Relaxed crystal structures

MgCdCr4O8 (F-43m), relaxed in r2SCAN+U:
{"group": "F-43m", "cell": {"a": 8.492}, "sites": [["Mg", "4a", 0, 0, 0], ["Cd", "4c", 0.25, 0.25, 0.25], ["Cr", "16e", 0.6257, 0.6257, 0.6257], ["O", "16e", 0.3934, 0.3934, 0.3934], ["O", "16e", 0.8637, 0.8637, 0.8637]]}

Li2CaCrO4 (I-42m), relaxed in r2SCAN+U:
{"group": "I-42m", "cell": {"a": 5.148, "c": 6.512}, "sites": [["Cr", "2a", 0, 0, 0], ["Ca", "2b", 0, 0, 0.5], ["Li", "4d", 0, 0.5, 0.25], ["O", "8i", 0.2029, 0.2029, 0.1516]]}

MgCrO3 (P-1), relaxed in r2SCAN+U:
{"group": "P-1", "cell": {"a": 4.911, "b": 4.977, "c": 5.336, "alpha": 92.37, "beta": 115.64, "gamma": 118.55}, "sites": [["Mg", "2i", 0.2089, 0.3492, 0.0739], ["Cr", "2i", 0.1962, 0.836, 0.5403], ["O", "2i", 0.017, 0.9573, 0.7345], ["O", "2i", 0.2886, 0.5684, 0.728], ["O", "2i", 0.3152, 0.7783, 0.2581]]}

CrVO3 (P21/c), relaxed in r2SCAN+U:
{"group": "P2_1/c", "cell": {"a": 5.428, "b": 4.992, "c": 7.376, "beta": 96.57}, "sites": [["Cr", "4e", 0.0539, 0.7502, 0.0973], ["V", "4e", 0.4491, 0.7484, 0.9002], ["O", "4e", 0.2476, 0.0552, 0.0011], ["O", "4e", 0.3987, 0.5944, 0.1531], ["O", "4e", 0.0953, 0.596, 0.847]]}
